Relaxed crystal structures

CuGaSnS4 (I-4), relaxed in r2SCAN+rVV10:
{"group": "I-4", "cell": {"a": 5.378, "c": 10.409}, "sites": [["Cu", "2a", 0, 0, 0], ["Ga", "2c", 0, 0.5, 0.25], ["Sn", "2b", 0, 0, 0.5], ["S", "8g", 0.2346, 0.2446, 0.8662]]}

CuGaSnS4 (P4122), relaxed in r2SCAN+rVV10:
{"group": "P4_122", "cell": {"a": 7.231, "c": 10.211}, "sites": [["Cu", "4c", 0.2507, 0.2507, 0.375], ["Ga", "4a", 0, 0.2388, 0], ["Sn", "4b", 0.5, 0.2403, 0], ["S", "8d", 0.9965, 0.2416, 0.2408], ["S", "8d", 0.5139, 0.242, 0.2507]]}
